Relaxed structures: P4/mmm FePd(101) on P42/mnm IrO2(101)

2 cells of FePd(101) on 1 of IrO2(101), with [10-1] along [010]; the film is strained by +1.4% and −2.8% in the plane and +0.8% along its normal. The learned potential PET-MAD placed the film on the substrate, for up to three pairs of terminations. DFT then relaxed up to 6 Å on each side of the interface, with the rest of the substrate held and the rest of the film rigid, and the same atoms of each slab alone.

The interface (12 Fe, 10 Ir, 20 O and 12 Pd atoms), relaxed in r2SCAN+rVV10:
54
Lattice="4.4701 0 0 0 5.4736 0 0 0 38.4" pbc="T T F"
O 1.369 0.692 7.002
O 0.859 3.43 6.999
Ir 0.114 1.889 7.801
Ir 2.117 4.625 7.8
O 3.6 0.245 8.568
O 3.098 2.982 8.566
O 0.831 1.629 9.604
O 1.407 4.37 9.605
Ir 4.449 0.001 10.359
Ir 2.253 2.737 10.359
O 3.081 1.118 11.165
O 3.622 3.854 11.165
O 1.38 2.519 12.158
O 0.855 5.256 12.158
Ir 2.235 0.909 12.955
Ir 0 3.646 12.955
O 3.627 2.027 13.745
O 3.075 4.762 13.741
O 1.397 0.71 14.744
O 0.844 3.444 14.741
Ir 0.003 1.826 15.537
Ir 2.235 4.564 15.536
O 3.641 0.197 16.281
O 3.063 2.933 16.272
O 0.834 1.621 17.348
O 1.407 4.357 17.344
Ir 2.234 2.735 18.137
Ir 0.011 5.472 18.145
O 3.069 1.129 18.907
O 3.634 3.866 18.891
Pd 1.263 0.041 20.517
Pd 1.246 2.782 20.581
Fe 3.492 1.379 20.714
Fe 3.493 4.165 20.719
Pd 4.223 0.049 22.838
Fe 1.953 1.414 22.774
Pd 4.197 2.782 22.842
Fe 1.953 4.158 22.796
Pd 2.663 0.053 25.011
Fe 0.439 1.427 25.009
Pd 2.658 2.788 25.022
Fe 0.441 4.147 25.002
Pd 1.079 0.053 27.211
Fe 3.314 1.422 27.211
Pd 1.079 2.79 27.211
Fe 3.314 4.159 27.211
Pd 4.008 0.053 29.413
Fe 1.773 1.422 29.413
Pd 4.008 2.79 29.413
Fe 1.773 4.159 29.413
Pd 2.466 0.053 31.616
Fe 0.231 1.422 31.616
Pd 2.466 2.79 31.616
Fe 0.231 4.159 31.616

The slab of P42/mnm IrO2(101) alone (10 Ir and 20 O atoms), relaxed in r2SCAN+rVV10:
30
Lattice="4.4701 0 0 0 5.4736 0 0 0 25.6" pbc="T T F"
O 1.369 0.692 6.844
O 0.859 3.43 6.842
Ir 0.114 1.889 7.643
Ir 2.117 4.625 7.643
O 3.6 0.245 8.411
O 3.098 2.982 8.409
O 0.831 1.629 9.446
O 1.407 4.37 9.448
Ir 4.449 0.001 10.202
Ir 2.253 2.737 10.201
O 3.081 1.118 11.008
O 3.622 3.854 11.008
O 1.38 2.519 12.001
O 0.855 5.256 12.001
Ir 2.235 0.909 12.797
Ir 0 3.646 12.797
O 3.622 2.033 13.591
O 3.083 4.77 13.592
O 1.387 0.7 14.577
O 0.848 3.437 14.577
Ir 0.022 1.823 15.387
Ir 2.214 4.559 15.388
O 3.631 0.21 16.137
O 3.075 2.947 16.137
O 0.874 1.567 17.181
O 1.361 4.304 17.181
Ir 2.338 2.667 17.933
Ir 4.366 5.404 17.934
O 3.113 1.143 18.699
O 3.593 3.879 18.699

The strained slab of P4/mmm FePd(101) alone (12 Fe and 12 Pd atoms), relaxed in r2SCAN+rVV10:
24
Lattice="4.4701 0 0 0 5.4736 0 0 0 25.6" pbc="T T F"
Pd 1.19 1.333 7.281
Pd 1.189 4.07 7.28
Fe 3.395 2.705 7.394
Fe 3.395 5.435 7.394
Fe 1.884 2.703 9.419
Fe 1.884 5.438 9.419
Pd 4.123 1.333 9.534
Pd 4.124 4.07 9.536
Pd 2.49 1.333 11.675
Fe 0.256 2.701 11.732
Pd 2.491 4.07 11.675
Fe 0.256 5.439 11.732
Pd 0.955 1.333 13.901
Fe 3.19 2.702 13.901
Pd 0.955 4.07 13.901
Fe 3.19 5.439 13.901
Pd 3.884 1.333 16.103
Fe 1.649 2.702 16.103
Pd 3.884 4.07 16.103
Fe 1.649 5.439 16.103
Pd 2.342 1.333 18.306
Fe 0.107 2.702 18.306
Pd 2.342 4.07 18.306
Fe 0.107 5.439 18.306
